Relaxed structures from a DFT study of one Ga atom on free-standing pristine monolayer 1T-HfSe2

They can include metastable forms and reference structures, such as a clean host or a free molecule. Learned potentials proposed many of the starting structures, and made any amorphous part.

A slab (GaHf16Se32, net moment 1 μB), relaxed in r2SCAN+rVV10:
49
Lattice="15.019 0 0 -7.5095 13.0068 0 0 0 17" pbc="T T F"
Se 0.951 2.709 6.068
Se 4.716 2.724 6.104
Se 8.429 2.722 6.087
Se 12.194 2.715 6.086
Se 6.573 5.941 6.092
Se -0.936 5.962 6.082
Se 2.827 5.957 6.103
Se 10.314 5.958 6.103
Se -2.816 9.214 6.08
Se 0.943 9.216 6.091
Se 4.701 9.202 6.072
Se 8.447 9.204 6.086
Se -4.687 12.477 6.071
Se -0.938 12.481 6.102
Se 2.811 12.478 6.076
Se 6.575 12.469 6.09
Hf -0.936 1.658 7.597
Hf 2.851 1.651 7.613
Hf 10.27 1.655 7.61
Hf -2.818 4.887 7.641
Hf 0.938 4.891 7.647
Hf -4.687 8.128 7.646
Hf -0.946 8.131 7.643
Hf 2.805 8.127 7.647
Hf 6.563 8.072 7.613
Hf -6.551 11.366 7.594
Hf -2.812 11.383 7.644
Hf 0.924 11.374 7.644
Hf 4.667 11.371 7.591
Hf 6.566 1.621 7.69
Hf 4.681 4.876 7.686
Hf 8.453 4.885 7.69
Se 0.936 0.542 9.201
Se 4.674 0.537 9.222
Se 8.461 0.539 9.207
Se 12.205 0.538 9.208
Se -0.944 3.78 9.193
Se 2.804 3.783 9.218
Se 6.565 3.794 9.229
Se 10.335 3.781 9.216
Se -2.819 7.045 9.203
Se 0.936 7.045 9.215
Se 4.696 7.06 9.209
Se 8.439 7.06 9.221
Se -4.711 10.305 9.193
Se -0.94 10.298 9.21
Se 2.824 10.305 9.191
Se 6.57 10.304 9.206
Ga 6.561 12.463 10.932

A slab (GaHf16Se32, net moment 1 μB), relaxed in r2SCAN+rVV10:
49
Lattice="15.019 0 0 -7.5095 13.0068 0 0 0 17" pbc="T T F"
Se 0.979 2.73 6.022
Se 12.169 2.73 6.021
Se 6.574 12.417 6.029
Se 4.719 2.732 6.09
Se 8.427 2.734 6.095
Se -0.933 5.949 6.103
Se 2.848 5.966 6.103
Se 6.575 5.959 6.132
Se 10.294 5.966 6.1
Se -2.82 9.205 6.093
Se 0.949 9.207 6.092
Se 4.705 9.184 6.097
Se 8.442 9.181 6.091
Se -4.696 12.465 6.094
Se -0.935 12.472 6.097
Se 2.829 12.465 6.104
Hf -0.939 1.627 7.434
Hf 10.281 1.649 7.606
Hf 2.847 1.651 7.609
Hf 0.974 4.903 7.62
Hf 12.159 4.902 7.608
Hf -0.941 8.139 7.649
Hf 4.691 11.337 7.623
Hf 8.441 11.337 7.612
Hf -2.821 11.385 7.639
Hf 0.929 11.376 7.646
Hf 6.565 1.621 7.672
Hf 4.699 4.885 7.695
Hf 8.429 4.889 7.7
Hf -4.693 8.139 7.671
Hf 2.812 8.133 7.678
Hf 6.564 8.115 7.696
Se 4.669 0.547 9.207
Se 8.463 0.55 9.209
Se 0.9 0.566 9.153
Se 12.235 0.568 9.154
Se -0.943 3.754 9.153
Se 2.792 3.783 9.209
Se 6.565 3.787 9.245
Se 10.343 3.783 9.205
Se -2.816 7.029 9.209
Se 0.926 7.031 9.212
Se 8.451 7.053 9.248
Se -4.708 10.316 9.205
Se -0.945 10.301 9.207
Se 2.82 10.316 9.209
Se 6.569 10.324 9.211
Se 4.681 7.052 9.255
Ga 14.074 1.627 10.979

A slab (GaHf16Se32, net moment 1 μB), relaxed in r2SCAN+rVV10:
49
Lattice="15.019 0 0 -7.5095 13.0068 0 0 0 17" pbc="T T F"
Se 0.862 2.717 6.043
Se 4.688 2.709 6.014
Se -4.728 12.399 6.042
Se 8.431 2.714 6.106
Se 12.145 2.713 6.089
Se -1.007 5.948 6.112
Se 2.77 5.93 6.105
Se 6.564 5.948 6.105
Se 10.285 5.94 6.138
Se -2.864 9.164 6.112
Se 0.891 9.188 6.094
Se 4.66 9.187 6.102
Se 8.42 9.165 6.088
Se -0.99 12.445 6.105
Se 6.537 12.448 6.109
Se 2.775 12.452 6.102
Hf 2.775 1.604 7.441
Hf 6.567 1.627 7.613
Hf 13.996 1.632 7.622
Hf 0.862 4.88 7.628
Hf 4.69 4.876 7.613
Hf -2.854 11.317 7.628
Hf 8.409 11.308 7.621
Hf 4.652 11.359 7.647
Hf 10.284 1.599 7.676
Hf 8.421 4.864 7.701
Hf 12.149 4.864 7.703
Hf -0.975 8.11 7.682
Hf 2.779 8.115 7.651
Hf 6.525 8.11 7.675
Hf 10.285 8.093 7.703
Hf 0.906 11.359 7.652
Se 0.938 0.543 9.166
Se 4.622 0.545 9.159
Se 8.39 0.527 9.221
Se 12.179 0.52 9.209
Se 2.781 3.733 9.159
Se -0.959 3.759 9.218
Se 6.509 3.76 9.21
Se 10.283 3.762 9.248
Se 0.907 7.008 9.213
Se 4.649 7.006 9.221
Se 8.397 7.027 9.248
Se -4.736 10.3 9.218
Se -0.989 10.292 9.213
Se 2.778 10.277 9.212
Se 6.538 10.29 9.208
Se -2.849 7.029 9.266
Ga 2.761 1.597 10.986

A slab (GaHf16Se32, net moment 1 μB), relaxed in r2SCAN+rVV10:
49
Lattice="15.019 0 0 -7.5095 13.0068 0 0 0 17" pbc="T T F"
Se 6.576 11.684 6.308
Se 4.664 9.094 7.101
Se 8.479 9.09 7.1
Se -2.805 9.207 7.135
Se 0.926 9.212 7.135
Se -0.94 12.53 7.124
Se -4.706 12.592 7.139
Se 2.832 12.596 7.139
Ga 14.06 0.758 7.242
Se 2.776 5.902 7.247
Se 6.569 5.901 7.22
Se 10.357 5.904 7.248
Se 4.653 2.729 7.264
Se 8.479 2.727 7.264
Se -0.939 5.93 7.285
Se 0.835 2.679 7.443
Se 12.284 2.699 7.432
Hf 4.732 11.384 8.496
Hf 8.423 11.363 8.497
Hf -2.821 11.395 8.649
Hf 0.943 11.392 8.648
Hf -4.685 8.143 8.718
Hf 6.568 8.104 8.699
Hf -0.941 8.175 8.728
Hf 2.812 8.153 8.715
Hf 6.569 1.65 8.773
Hf 4.686 4.9 8.83
Hf 8.451 4.905 8.829
Hf 2.857 1.645 8.876
Hf 10.276 1.649 8.876
Hf -2.81 4.942 8.893
Hf 0.93 4.954 8.891
Hf -0.939 1.869 9.554
Se 6.574 10.384 10.102
Se -4.755 10.348 10.168
Se -0.936 10.357 10.239
Se 2.879 10.351 10.165
Se 4.725 0.484 10.326
Se 8.41 0.488 10.326
Se 4.701 7.106 10.307
Se 8.437 7.103 10.31
Se -2.826 7.161 10.336
Se 0.952 7.158 10.336
Se 1.002 0.392 10.368
Se 12.131 0.392 10.368
Se 2.825 3.8 10.409
Se 6.567 3.789 10.372
Se 10.313 3.802 10.411
Se -0.945 4.151 10.692

A slab (GaHf16Se32, net moment 1 μB), relaxed in r2SCAN+rVV10:
49
Lattice="15.019 0 0 -7.5095 13.0068 0 0 0 17" pbc="T T F"
Se -4.4 12.68 6.567
Se 6.282 12.657 6.597
Se 0.93 2.771 6.833
Se 4.813 2.797 6.888
Se 12.086 2.795 6.894
Se -0.992 5.984 6.908
Se 2.862 5.987 6.92
Se 0.941 9.207 6.905
Se -0.914 12.505 6.926
Se 2.791 12.501 6.924
Se 8.451 2.776 7.029
Se -2.933 9.19 7.025
Se 4.793 9.189 7.035
Se 6.617 5.986 7.076
Se 10.269 5.985 7.09
Ga -6.557 12.004 7.27
Se 8.441 9.238 7.388
Hf 2.9 1.745 8.313
Hf 13.995 1.738 8.32
Hf 0.944 4.916 8.414
Hf -2.744 11.416 8.436
Hf -0.92 8.143 8.467
Hf 2.798 8.145 8.48
Hf 0.939 11.394 8.461
Hf 4.62 11.421 8.458
Hf 6.588 1.666 8.554
Hf 10.298 1.663 8.564
Hf -2.81 4.89 8.555
Hf 4.682 4.889 8.555
Hf 8.438 4.882 8.695
Hf -4.625 8.026 8.73
Hf 6.495 8.02 8.734
Hf 8.439 10.817 9.571
Se 0.946 0.415 9.681
Se 4.611 0.562 9.976
Se 12.29 0.564 9.987
Se -0.888 3.762 10.003
Se 2.762 3.764 10.016
Se 0.931 7.049 10.024
Se -0.91 10.327 10.027
Se 2.778 10.324 10.031
Se 8.445 0.54 10.076
Se 6.524 3.768 10.165
Se 10.371 3.773 10.174
Se -2.687 6.998 10.159
Se 4.562 6.995 10.166
Se 8.454 7.037 10.299
Se -4.314 10.178 10.415
Se 6.18 10.167 10.433

A slab (GaHf16Se32, net moment 1 μB), relaxed in r2SCAN+rVV10:
49
Lattice="15.019 0 0 -7.5095 13.0068 0 0 0 17" pbc="T T F"
Se 1.326 2.821 6.564
Se 11.821 2.809 6.585
Se -0.949 5.955 6.698
Se 2.944 5.995 6.83
Se 10.193 5.99 6.837
Se -2.865 9.216 6.823
Se 0.982 9.221 6.835
Se -0.939 12.448 6.922
Se 4.728 2.664 6.967
Se 8.416 2.66 6.971
Se 6.575 5.939 6.974
Se 4.744 9.225 6.983
Se 8.393 9.226 6.996
Se -4.786 12.422 7.012
Se 2.896 12.424 7.025
Se 6.559 12.572 7.322
Hf -0.932 2.17 7.431
Hf 1.011 4.97 8.263
Hf 12.131 4.963 8.268
Hf -0.932 8.108 8.303
Hf 2.825 8.099 8.443
Hf 10.315 8.099 8.441
Hf -2.793 11.325 8.434
Hf 0.918 11.322 8.446
Hf 2.887 1.57 8.537
Hf 6.566 1.593 8.538
Hf 4.707 4.844 8.517
Hf 8.423 4.847 8.531
Hf 10.248 1.576 8.561
Hf 6.56 8.075 8.585
Hf 4.603 11.244 8.69
Hf -6.489 11.251 8.681
Se -0.934 3.75 9.609
Ga 14.06 0.975 9.729
Se -2.763 7.002 9.906
Se 0.888 7.001 9.923
Se 2.714 3.797 9.963
Se 10.44 3.796 9.973
Se -0.946 10.211 9.97
Se 4.714 0.487 10.074
Se 8.42 0.483 10.071
Se 6.564 3.781 10.092
Se 4.644 7 10.078
Se 8.499 7.003 10.089
Se -4.579 10.19 10.104
Se 2.69 10.188 10.113
Se 6.577 10.214 10.168
Se 1.225 0.331 10.4
Se 11.903 0.303 10.436

A slab (GaHf16Se32, net moment 1 μB), relaxed in r2SCAN+rVV10:
49
Lattice="15.019 0 0 -7.5095 13.0068 0 0 0 17" pbc="T T F"
Ga 14.078 1.604 6.019
Se -0.941 12.456 7.746
Se 0.897 2.672 7.843
Se 4.674 2.692 7.789
Se 8.463 2.693 7.79
Se 12.24 2.673 7.843
Se -0.941 5.92 7.795
Se 2.8 5.927 7.789
Se 6.569 5.945 7.795
Se 10.338 5.927 7.79
Se -2.827 9.191 7.755
Se 0.945 9.191 7.754
Se 4.699 9.21 7.791
Se 8.439 9.21 7.791
Se -4.716 12.458 7.788
Se 2.834 12.458 7.788
Se 6.569 12.486 7.84
Hf 6.568 1.61 9.325
Hf -0.941 8.129 9.302
Hf 2.822 8.112 9.328
Hf 10.314 8.112 9.328
Hf -2.806 11.357 9.306
Hf 0.924 11.357 9.306
Hf 2.853 1.585 9.374
Hf 10.283 1.585 9.374
Hf -2.821 4.908 9.391
Hf 0.939 4.907 9.39
Hf 4.699 4.863 9.354
Hf 8.439 4.863 9.355
Hf 6.568 8.111 9.36
Hf -6.535 11.344 9.382
Hf 4.653 11.344 9.382
Hf 14.078 1.611 9.566
Se 4.708 0.496 10.899
Se 8.428 0.496 10.9
Se 2.806 3.761 10.895
Se 6.568 3.759 10.911
Se 10.33 3.76 10.895
Se 4.684 7.024 10.905
Se 8.453 7.024 10.905
Se -2.807 7.053 10.902
Se 0.925 7.053 10.901
Se -4.668 10.264 10.909
Se -0.941 10.271 10.868
Se 2.786 10.263 10.909
Se 6.568 10.278 10.899
Se 0.976 0.494 10.968
Se 12.16 0.494 10.967
Se -0.941 3.811 10.981

A slab (GaHf16Se32, net moment 1 μB), relaxed in r2SCAN+rVV10:
49
Lattice="15.019 0 0 -7.5095 13.0068 0 0 0 17" pbc="T T F"
Ga 8.439 11.394 6.02
Se 2.813 5.973 7.743
Se 0.93 2.701 7.786
Se 4.675 2.71 7.789
Se 8.44 2.724 7.792
Se 12.203 2.711 7.788
Se -0.956 5.97 7.751
Se 6.569 5.992 7.789
Se 10.308 5.997 7.791
Se -2.847 9.24 7.795
Se 0.931 9.238 7.752
Se 4.706 9.24 7.787
Se 8.44 9.272 7.845
Se -4.741 12.455 7.844
Se -0.971 12.476 7.79
Se 2.823 12.478 7.788
Se 6.594 12.461 7.839
Hf 0.932 4.908 9.303
Hf 4.688 4.89 9.323
Hf 12.194 4.881 9.326
Hf -0.934 8.136 9.3
Hf 2.796 8.135 9.302
Hf 0.94 11.402 9.326
Hf 6.566 1.644 9.352
Hf 10.314 1.641 9.356
Hf -0.944 1.68 9.38
Hf 2.804 1.688 9.376
Hf 8.438 4.886 9.353
Hf -4.662 8.115 9.392
Hf 6.519 8.123 9.378
Hf -2.78 11.375 9.391
Hf 4.653 11.374 9.381
Hf -6.574 11.392 9.565
Se 4.667 0.559 10.896
Se 8.431 0.554 10.901
Se 12.192 0.559 10.898
Se -0.948 3.842 10.906
Se 2.789 3.84 10.899
Se 6.544 3.818 10.909
Se 10.315 3.816 10.902
Se -2.798 7.057 10.9
Se 0.923 7.065 10.866
Se 4.648 7.06 10.899
Se 8.429 7.074 10.896
Se -0.932 10.29 10.901
Se 2.777 10.296 10.906
Se 0.921 0.608 10.967
Se -4.676 10.296 10.981
Se 6.514 10.294 10.97

A slab (GaHf16Se32, net moment 1 μB), relaxed in r2SCAN+rVV10:
49
Lattice="15.019 0 0 -7.5095 13.0068 0 0 0 17" pbc="T T F"
Ga 0.949 0.526 6.067
Se 0.938 2.693 7.795
Se 4.683 2.685 7.808
Se 8.447 2.694 7.794
Se 12.214 2.688 7.808
Se -0.935 5.93 7.776
Se 2.809 5.931 7.788
Se 6.57 5.945 7.782
Se 10.324 5.947 7.794
Se -2.827 9.212 7.789
Se 0.939 9.198 7.771
Se 4.704 9.21 7.784
Se 8.451 9.213 7.806
Se -4.701 12.453 7.789
Se -0.956 12.454 7.791
Se 2.831 12.453 7.776
Se 6.57 12.453 7.796
Hf -0.947 8.108 9.311
Hf 2.82 8.111 9.309
Hf 0.945 11.374 9.312
Hf 2.836 1.627 9.406
Hf 6.577 1.617 9.356
Hf 10.314 1.615 9.356
Hf 14.052 1.623 9.401
Hf 0.939 4.914 9.389
Hf 4.703 4.87 9.352
Hf 8.45 4.861 9.359
Hf 12.197 4.868 9.356
Hf 6.567 8.106 9.351
Hf 10.321 8.102 9.354
Hf -2.761 11.335 9.39
Hf 4.652 11.34 9.386
Hf 8.448 11.339 9.406
Se 0.931 0.528 10.908
Se 4.698 0.518 10.916
Se 8.443 0.515 10.898
Se 12.194 0.52 10.921
Se -0.941 3.788 10.919
Se 2.804 3.789 10.932
Se 6.563 3.779 10.911
Se 10.321 3.779 10.925
Se -2.81 7.039 10.897
Se 4.679 7.038 10.896
Se 8.444 7.036 10.911
Se 0.935 7.056 10.9
Se -4.687 10.28 10.914
Se -0.924 10.272 10.918
Se 2.791 10.271 10.898
Se 6.553 10.284 10.933
